Relaxed point defects in BiTa7O19 (P-6c2)

Each is one defect in a periodic cell, named by the atoms that it adds and removes. Nearby atoms may have rearranged, and its site needn't be the most stable one. Unless it was free, the lattice is the bulk crystal's, which may come from another functional.

One interstitial As atom (AsBi6O114Ta42, charge -2, atomic moments summing to 0.6 μB), loosely relaxed in r2SCAN:
163
Lattice="9.3392 5.392 0 0 10.784 0 0 0 20.0554" pbc="T T T"
Ta 6.267 3.687 0.009
Ta 3.1 8.959 0.014
Bi 5.937 10.994 0.016
O 1.622 3.817 1.157
O 5.221 4.921 1.158
O 2.521 7.403 1.178
O 8.768 7.438 1.153
O 4.668 9.169 1.211
O 8.402 10.217 1.199
O 5.779 12.996 1.24
O 7.898 14.693 1.171
O 1.913 10.026 1.304
O 3.129 5.376 2.712
O 6.204 10.795 2.662
O 9.334 16.162 2.799
O 1.577 1.785 3.083
O 3.883 3.103 3.092
Ta 1.983 3.732 3.114
O 0.784 5.801 3.114
O 6.982 5.907 3.094
O 4.698 7.194 3.139
Ta 8.484 7.189 3.139
O 7.011 8.565 3.099
Ta 5.088 9.139 3.141
Ta 8.206 10.601 3.12
O 3.891 11.23 3.083
O 7.784 12.556 3.116
Ta 5.126 5.271 3.152
Ta 2.233 7.168 3.159
O 0.728 8.424 3.178
Ta 2.004 10.624 3.165
Ta 5.369 12.605 3.165
Ta 8.227 14.491 3.15
O 0.008 3.57 3.41
O 6.244 3.618 3.415
O 3.1 8.962 3.439
O 2.086 4.032 5.027
O 4.794 5.158 5.038
O 8.688 6.96 5.038
O 5.193 9.464 5.041
O 7.911 10.548 5.035
O 5.588 12.357 5.042
O 8.299 14.846 5.042
O 2.488 6.928 5.05
O 1.668 10.548 5.06
O 3.126 8.992 6.707
O 9.33 8.993 6.708
O 6.227 14.369 6.705
Ta 1.98 3.758 6.892
Ta 5.112 5.242 6.909
Ta 2.254 7.203 6.913
Ta 8.483 7.192 6.904
Ta 5.123 9.118 6.903
Ta 2 10.648 6.918
Ta 8.227 10.665 6.897
Ta 5.341 12.587 6.92
Ta 8.218 14.538 6.904
O 1.549 1.808 6.965
O 3.877 3.138 6.97
O 7.01 5.831 6.965
O 0.784 5.85 6.961
O 4.69 7.182 6.959
O 0.776 8.524 6.97
O 6.986 8.484 6.97
O 3.866 11.278 6.97
O 7.822 12.592 6.968
O 3.114 5.394 7.381
O 0.004 10.785 7.398
O 6.226 10.785 7.355
O 1.616 3.856 8.904
O 5.198 4.878 8.902
O 2.54 7.459 8.908
O 8.742 7.456 8.912
O 4.745 9.247 8.896
O 2.093 10.275 8.912
O 8.305 10.262 8.895
O 5.631 12.852 8.899
O 7.851 14.633 8.905
Bi 0.003 0.017 10.02
Bi 3.108 5.405 10.028
Ta 9.334 8.998 10.032
Ta 6.232 14.38 10.031
Ta 3.137 9.008 10.053
Bi 6.219 10.774 10.07
O 0.594 2.07 11.166
O 4.611 3.853 11.162
O 1.028 4.883 11.164
O 7.254 4.889 11.159
O 3.711 7.464 11.176
O 1.495 9.245 11.161
O 7.707 9.252 11.169
O 4.158 10.264 11.176
O 6.819 12.851 11.158
O -0.001 0.021 12.688
O 3.104 5.393 12.694
O 6.234 10.786 12.707
O 2.376 3.118 13.1
Ta 7.339 5.282 13.144
O 5.447 5.878 13.089
O 1.543 7.192 13.095
O 7.704 7.212 13.091
Ta 1.105 9.125 13.138
O 2.377 11.256 13.106
O 8.572 11.253 13.091
O 4.711 12.588 13.114
O 8.571 13.911 13.07
Ta 0.925 1.792 13.152
Ta 4.252 3.737 13.154
Ta 1.109 5.252 13.165
Ta 3.962 7.194 13.179
O 5.423 8.575 13.169
Ta 7.36 9.14 13.188
Ta 7.082 12.595 13.164
O 0.015 3.587 13.343
Ta 4.267 10.609 13.253
O 6.243 3.622 13.371
O 3.098 8.988 13.388
O 0.617 1.589 15.008
O 4.151 4.082 15.015
O 1.406 5.176 15.039
O 7.672 5.194 15.016
O 3.73 6.916 15.037
O 1.011 9.438 15.007
O 7.304 9.465 15.049
O 6.936 12.368 15.031
O 4.514 10.637 15.09
O 6.25 3.608 16.659
O 3.175 8.981 16.659
O 9.335 9.035 16.684
O 2.259 11.168 16.834
O 4.745 12.634 16.825
Ta 0.841 1.837 16.907
Ta 4.261 3.755 16.898
Ta 7.405 5.189 16.908
Ta 1.076 5.308 16.93
O 7.857 7.148 16.935
O 1.568 7.232 16.93
Ta 3.977 7.152 16.93
O 5.548 8.321 16.868
Ta 7.309 9.049 16.944
Ta 1.179 9.182 16.89
Ta 7.071 12.596 16.934
O 2.387 3.041 16.963
O 5.442 5.775 16.987
O 8.616 11.396 17.03
O 8.548 14.023 16.957
Ta 4.18 10.704 17.064
O 3.074 5.363 17.34
O 6.227 10.771 17.344
O 0.029 10.795 17.416
O 4.417 9.643 18.736
O 0.59 2.071 18.89
O 4.65 3.88 18.904
O 1.031 4.884 18.918
O 7.292 4.943 18.938
O 3.602 7.317 18.919
O 1.503 9.208 18.904
O 7.775 9.178 18.858
O 6.805 12.94 18.903
As 3.503 11.756 19.538
Ta 9.299 9.004 20.049
Bi 0.079 10.81 20.026
Bi 3.098 5.373 20.05

One interstitial As atom (AsBi6O114Ta42, atomic moments summing to 0.6 μB), loosely relaxed in r2SCAN:
163
Lattice="9.3392 5.392 0 0 10.784 0 0 0 20.0554" pbc="T T T"
Ta 6.223 3.611 0.011
Ta 3.189 8.862 0.021
Bi 0.284 10.729 0.039
Bi 6.157 10.865 0.004
Ta 9.244 9.175 0.059
O 8.772 7.59 1.118
O 4.754 9.2 1.144
O 8.261 10.425 1.136
O 5.543 12.806 1.113
O 1.566 3.986 1.212
O 5.169 4.856 1.17
O 2.551 7.361 1.184
O 2.118 10.012 1.244
O 7.763 14.514 1.182
O 0.01 10.768 2.604
O 6.194 10.787 2.662
O 3.124 5.382 2.802
O 3.79 2.949 3.047
O 1.488 1.747 3.083
Ta 5.15 5.349 3.137
O 7.082 5.82 3.067
O 0.653 5.94 3.108
O 4.871 7.223 3.07
Ta 8.552 7.216 3.096
O 0.731 8.56 3.139
O 7.063 8.611 3.088
O 3.881 11.14 3.107
Ta 5.36 12.575 3.144
Ta 8.142 14.555 3.124
Ta 2.027 3.685 3.155
Ta 2.123 7.156 3.153
Ta 5.093 9.164 3.165
Ta 1.985 10.544 3.182
Ta 8.153 10.616 3.196
O 7.685 12.591 3.152
O 0.029 3.631 3.374
O 6.146 3.612 3.364
O 3.118 8.889 3.408
O 2.077 4.042 5.028
O 4.815 5.184 5.019
O 2.448 6.932 5.029
O 8.682 6.982 5.001
O 5.207 9.443 5.042
O 1.653 10.526 5.045
O 5.53 12.343 5.032
O 8.263 14.854 5.025
O 7.869 10.562 5.06
O 6.212 3.587 6.703
O 3.114 8.984 6.684
O 9.329 8.996 6.694
O 1.552 1.794 6.945
Ta 1.984 3.735 6.905
Ta 5.108 5.251 6.899
O 6.996 5.847 6.95
Ta 2.242 7.197 6.898
Ta 8.468 7.195 6.882
Ta 5.107 9.124 6.924
Ta 1.993 10.636 6.924
Ta 8.226 10.663 6.937
Ta 5.343 12.581 6.915
Ta 8.207 14.534 6.89
O 3.864 3.114 6.97
O 0.763 5.866 6.973
O 4.677 7.188 6.969
O 0.762 8.524 6.957
O 6.982 8.5 6.978
O 3.869 11.247 6.98
O 7.792 12.59 6.959
O 3.107 5.389 7.361
O 9.328 5.395 7.371
O 6.219 10.784 7.379
O 1.615 3.85 8.894
O 5.188 4.871 8.899
O 2.518 7.455 8.899
O 8.743 7.459 8.892
O 4.718 9.245 8.903
O 2.065 10.253 8.9
O 8.302 10.28 8.91
O 5.628 12.844 8.911
O 7.838 14.641 8.898
Ta 6.221 3.598 10.042
Bi 3.114 5.382 10.018
Bi 9.303 5.37 10.01
Ta 3.101 8.98 10.034
Ta 9.323 8.988 10.018
Bi 6.206 10.802 10.057
O 0.586 2.062 11.154
O 4.599 3.852 11.169
O 1.026 4.858 11.165
O 7.258 4.861 11.177
O 3.702 7.454 11.165
O 1.48 9.237 11.167
O 7.718 9.238 11.17
O 4.133 10.269 11.169
O 6.804 12.846 11.178
O 3.113 5.402 12.7
O 0.004 10.775 12.699
O 6.215 10.782 12.696
Ta 0.884 1.803 13.096
O 2.345 3.14 13.095
Ta 1.113 5.242 13.148
O 5.469 5.864 13.106
O 1.501 7.181 13.08
Ta 4.009 7.194 13.141
O 7.768 7.191 13.099
O 5.46 8.528 13.098
O 8.548 11.227 13.109
O 2.363 11.283 13.102
O 4.673 12.585 13.125
O 8.551 13.907 13.123
Ta 4.238 3.744 13.165
Ta 7.36 5.246 13.188
Ta 1.103 9.096 13.153
Ta 7.36 9.133 13.162
Ta 4.224 10.634 13.161
Ta 7.07 12.578 13.181
O 0.007 3.589 13.388
O 6.226 3.602 13.379
O 3.105 8.983 13.365
O 0.595 1.554 14.989
O 4.149 4.059 15.037
O 1.439 5.196 15.026
O 3.76 6.96 15.024
O 1.044 9.425 15.037
O 7.234 9.437 15.045
O 4.545 10.55 15.042
O 7.661 5.161 15.06
O 6.878 12.35 15.062
O 3.159 8.99 16.72
O 9.284 9.048 16.658
O 6.212 14.337 16.693
Ta 0.777 1.833 16.816
O 2.268 3.174 16.88
Ta 4.224 3.714 16.919
Ta 1.146 5.247 16.909
O 5.466 5.845 16.947
Ta 3.953 7.156 16.898
Ta 7.289 9.086 16.922
Ta 1.179 9.194 16.925
Ta 4.222 10.66 16.915
O 2.27 11.186 16.893
Ta 7.192 12.597 16.938
Ta 7.342 5.2 16.969
O 1.635 7.212 16.95
O 7.829 7.175 16.974
O 5.469 8.458 16.997
O 8.669 11.385 16.994
O 4.492 12.578 16.998
O 8.583 14.013 16.99
O 6.227 10.808 17.324
O 3.118 5.37 17.389
O 0.015 0.044 17.475
O 0.64 2.339 18.838
O 4.6 3.856 18.897
O 7.173 4.832 18.902
O 1.024 4.962 18.934
O 3.758 7.389 18.93
O 1.559 9.17 18.929
O 7.711 9.295 18.891
O 4.122 10.264 18.924
O 6.794 12.833 18.905
As 2.278 1.688 19.627
Bi 3.108 5.338 20.044

One interstitial As atom (AsBi6O114Ta42, charge +2, atomic moments summing to 0.6 μB), loosely relaxed in r2SCAN:
163
Lattice="9.3392 5.392 0 0 10.784 0 0 0 20.0554" pbc="T T T"
Ta 3.112 8.979 0.012
Ta 9.318 8.978 0.001
As 3.492 2.383 0.914
O 5.364 12.836 1.025
O 5.232 4.925 1.12
O 4.727 9.247 1.128
O 7.818 14.586 1.149
O 1.615 3.759 1.177
O 8.783 7.434 1.165
O 2.517 7.451 1.152
O 8.353 10.223 1.158
O 2.069 10.267 1.16
O 6.201 10.774 2.61
O 3.734 2.958 2.668
O 3.12 5.394 2.749
O 0.024 10.715 2.719
O 1.504 1.817 3.14
Ta 5.147 5.371 3.095
O 0.755 5.72 3.092
O 7.046 5.84 3.076
Ta 2.136 7.188 3.121
O 4.789 7.243 3.056
O 0.599 8.319 3.078
O 7.034 8.594 3.088
Ta 5.065 9.165 3.141
O 3.925 11.219 3.111
O 7.619 12.545 3.088
Ta 8.153 14.513 3.149
Ta 1.886 3.85 3.213
Ta 8.522 7.155 3.154
Ta 8.143 10.537 3.152
Ta 2.026 10.702 3.165
Ta 5.472 12.534 3.209
O 6.121 3.596 3.271
O 3.054 8.965 3.305
O 9.311 8.96 3.467
O 2.203 3.973 5.037
O 4.835 5.148 4.974
O 8.683 6.909 5.028
O 2.448 6.966 4.987
O 5.167 9.456 5.009
O 1.676 10.517 5.009
O 7.865 10.587 5.024
O 5.489 12.387 5.038
O 8.228 14.797 5.012
O 0.006 3.586 6.625
O 3.11 8.966 6.677
O 6.202 14.352 6.7
Ta 5.122 5.26 6.876
O 0.775 5.839 6.942
Ta 2.248 7.172 6.883
O 4.687 7.188 6.925
Ta 8.467 7.188 6.91
O 0.77 8.519 6.937
O 6.995 8.522 6.948
Ta 5.096 9.136 6.908
Ta 1.972 10.6 6.909
Ta 8.223 10.632 6.919
Ta 8.204 14.497 6.918
O 1.544 1.766 6.957
O 3.839 3.061 7.02
Ta 1.978 3.702 6.958
O 6.989 5.853 6.954
O 3.872 11.208 6.965
Ta 5.314 12.577 6.988
O 7.812 12.568 6.979
O 3.121 5.373 7.323
O 6.219 10.781 7.359
O 9.32 16.154 7.359
O 1.622 3.84 8.901
O 5.191 4.864 8.876
O 2.532 7.449 8.876
O 8.766 7.456 8.887
O 4.729 9.234 8.889
O 2.072 10.248 8.892
O 8.318 10.24 8.885
O 5.61 12.835 8.925
O 7.834 14.622 8.891
Ta 6.226 3.61 10.033
Bi 3.128 5.402 10.041
Ta 3.11 8.972 10.023
Ta 9.335 8.983 10.047
Bi 0.02 10.788 10.041
Bi 6.216 10.771 10.074
O 0.586 2.053 11.17
O 4.607 3.87 11.168
O 1.033 4.863 11.169
O 7.257 4.879 11.161
O 3.699 7.448 11.165
O 1.503 9.245 11.173
O 7.711 9.235 11.167
O 4.154 10.254 11.163
O 6.806 12.856 11.172
O 0.001 0 12.699
O 3.114 5.392 12.697
O 6.23 10.789 12.688
O 2.339 3.137 13.114
Ta 4.234 3.723 13.147
Ta 7.336 5.252 13.138
O 5.465 5.88 13.104
O 1.552 7.188 13.113
O 7.765 7.192 13.11
O 5.452 8.532 13.115
O 2.352 11.258 13.109
O 8.582 11.259 13.101
O 4.648 12.581 13.105
O 8.577 13.911 13.101
Ta 0.873 1.797 13.164
Ta 1.122 5.241 13.16
Ta 3.977 7.193 13.156
Ta 1.123 9.122 13.163
Ta 7.344 9.118 13.154
Ta 4.232 10.637 13.154
Ta 7.112 12.587 13.153
O 6.231 3.599 13.376
O 3.117 8.993 13.377
O 9.338 8.986 13.375
O 4.167 4.083 15.026
O 7.691 5.166 15.021
O 3.737 6.971 15.043
O 7.271 9.464 15.038
O 4.566 10.568 15.042
O 6.884 12.356 15.049
O 0.657 1.57 15.051
O 1.428 5.157 15.051
O 1.046 9.431 15.052
O 0.021 3.57 16.747
O 6.269 3.631 16.71
O 3.099 9.01 16.729
Ta 0.934 1.792 16.917
Ta 4.275 3.765 16.888
Ta 1.135 5.214 16.924
Ta 7.359 5.312 16.866
O 5.462 5.887 16.938
Ta 3.99 7.223 16.902
O 7.735 7.22 16.949
Ta 1.093 9.073 16.92
Ta 7.374 9.162 16.899
Ta 4.253 10.637 16.908
Ta 7.079 12.588 16.919
O 2.369 3.178 16.973
O 1.543 7.166 16.993
O 5.445 8.578 16.962
O 8.55 11.191 16.988
O 2.429 11.34 16.985
O 4.733 12.607 16.973
O 8.587 13.856 16.995
O 3.131 5.414 17.406
O 0.02 10.786 17.354
O 6.234 10.795 17.453
O 0.64 2.021 18.94
O 4.661 3.92 18.876
O 1.043 4.839 18.942
O 7.28 4.952 18.897
O 3.717 7.472 18.923
O 7.699 9.19 18.937
O 1.514 9.278 18.91
O 4.152 10.286 18.94
O 6.842 12.888 18.955
Ta 6.328 3.702 19.969
Bi 3.151 5.439 19.963
Bi 6.212 10.705 19.952
Bi 0.088 10.821 20.037

One interstitial As atom (AsBi6O114Ta42, charge +4, atomic moments summing to 0.8 μB), loosely relaxed in r2SCAN:
163
Lattice="9.3392 5.392 0 0 10.784 0 0 0 20.0554" pbc="T T T"
Ta 3.099 8.964 0.02
O 1.686 3.768 1.067
O 4.721 9.223 1.142
O 5.467 12.894 1.091
O 7.827 14.602 1.147
O 5.178 4.86 1.162
O 2.533 7.451 1.155
O 8.814 7.457 1.177
O 8.384 10.2 1.158
O 2.091 10.274 1.155
O 6.24 10.718 2.607
O 3.139 5.392 2.741
O 0.067 10.724 2.753
Ta 1.86 3.874 2.935
Ta 5.571 12.549 2.92
O 1.602 1.859 3.031
O 3.973 11.281 3.037
Ta 5.167 5.305 3.118
O 0.804 5.698 3.059
O 7.034 5.873 3.063
Ta 2.217 7.193 3.127
O 4.746 7.21 3.101
Ta 8.513 7.15 3.137
O 0.64 8.275 3.071
O 7.048 8.562 3.117
Ta 5.081 9.122 3.131
Ta 8.173 10.519 3.125
Ta 2.1 10.759 3.11
O 7.659 12.511 3.073
Ta 8.247 14.504 3.121
O 3.871 3.111 3.324
O 3.068 8.99 3.323
O 6.242 14.374 3.279
O 0.011 3.564 3.468
As 3.54 2.523 5.012
O 2.228 3.779 5.012
O 4.875 5.139 5.012
O 2.453 6.947 5.011
O 8.745 6.902 5.013
O 5.155 9.49 5.011
O 1.816 10.644 5.012
O 7.867 10.595 5.012
O 5.225 12.591 5.011
O 8.267 14.773 5.013
O 0.011 3.563 6.557
O 3.873 3.112 6.7
O 3.066 8.993 6.701
O 6.244 14.375 6.745
Ta 5.166 5.305 6.905
Ta 2.223 7.192 6.894
O 4.737 7.212 6.92
Ta 8.509 7.152 6.888
O 7.046 8.563 6.907
Ta 5.079 9.125 6.891
Ta 8.174 10.519 6.898
Ta 2.099 10.761 6.915
Ta 8.251 14.5 6.904
O 1.607 1.859 6.993
O 0.806 5.698 6.962
O 7.028 5.881 6.963
O 0.643 8.274 6.955
O 3.975 11.279 6.986
O 7.66 12.511 6.95
Ta 1.86 3.875 7.088
Ta 5.572 12.55 7.102
O 3.14 5.392 7.284
O 0.065 10.726 7.27
O 6.241 10.72 7.417
O 8.813 7.457 8.847
O 5.179 4.862 8.862
O 2.534 7.452 8.868
O 4.72 9.224 8.88
O 8.387 10.204 8.866
O 2.091 10.277 8.87
O 5.468 12.895 8.931
O 7.828 14.604 8.876
O 1.686 3.768 8.956
Ta 3.1 8.964 10.003
Ta 6.254 3.67 10.076
Ta 9.3 8.968 10.079
Bi 0.053 10.786 10.073
Bi 3.15 5.421 10.187
Bi 6.171 10.722 10.191
O 7.67 9.2 11.15
O 6.772 12.876 11.142
O 0.566 2.021 11.166
O 4.61 3.916 11.19
O 1.016 4.851 11.166
O 7.248 4.926 11.156
O 3.7 7.452 11.174
O 1.501 9.26 11.156
O 4.159 10.239 11.159
O 6.215 10.787 12.637
O 3.099 5.401 12.687
O 9.332 5.387 12.683
O 2.342 3.105 13.104
O 5.48 5.913 13.12
O 1.478 7.191 13.088
O 7.773 7.202 13.133
O 5.446 8.558 13.134
O 2.348 11.248 13.107
O 8.53 11.233 13.095
O 4.669 12.575 13.108
O 8.535 13.923 13.086
Ta 0.867 1.788 13.171
Ta 4.207 3.708 13.178
Ta 1.088 5.267 13.168
Ta 7.342 5.258 13.179
Ta 4.008 7.196 13.182
Ta 1.101 9.112 13.163
Ta 7.353 9.132 13.184
Ta 4.213 10.621 13.174
Ta 7.066 12.602 13.16
O 0.001 3.594 13.358
O 6.207 3.619 13.37
O 3.098 8.976 13.371
O 0.625 1.551 15.039
O 4.132 4.077 15.04
O 1.413 5.166 15.04
O 7.682 5.159 15.039
O 3.712 6.945 15.04
O 1.019 9.429 15.039
O 7.256 9.491 15.038
O 4.566 10.557 15.038
O 6.854 12.363 15.038
O 0.005 3.596 16.72
O 6.203 3.622 16.709
O 3.098 8.973 16.707
Ta 0.863 1.788 16.907
Ta 4.202 3.703 16.903
Ta 1.086 5.274 16.913
Ta 7.344 5.257 16.899
Ta 4.015 7.195 16.899
O 7.78 7.204 16.943
O 5.448 8.563 16.943
Ta 1.102 9.116 16.915
Ta 7.357 9.136 16.892
Ta 4.212 10.617 16.903
Ta 7.062 12.605 16.917
O 2.344 3.097 16.978
O 5.488 5.922 16.96
O 1.468 7.194 16.992
O 2.345 11.242 16.968
O 8.526 11.232 16.981
O 4.67 12.572 16.969
O 8.531 13.929 16.99
O 3.1 5.402 17.389
O 9.332 5.387 17.398
O 6.215 10.789 17.441
O 0.567 2.021 18.913
O 4.609 3.917 18.889
O 1.016 4.853 18.912
O 7.248 4.928 18.923
O 3.701 7.452 18.904
O 7.672 9.202 18.927
O 1.502 9.262 18.923
O 4.158 10.239 18.919
O 6.773 12.877 18.936
Bi 3.15 5.421 19.891
Bi 6.172 10.723 19.885
Ta 6.255 3.671 20.002
Ta 9.3 8.967 19.999
Bi 0.053 10.786 20.007
